Relaxed crystal structures

Y3HgTe2 (P-3m1), relaxed in r2SCAN+rVV10:
{"group": "P-3m1", "cell": {"a": 4.223, "c": 11.145}, "sites": [["Hg", "1a", 0, 0, 0], ["Y", "2d", "1/3", "2/3", 0.1609], ["Te", "2d", "2/3", "1/3", 0.3336], ["Y", "1b", 0, 0, 0.5]]}
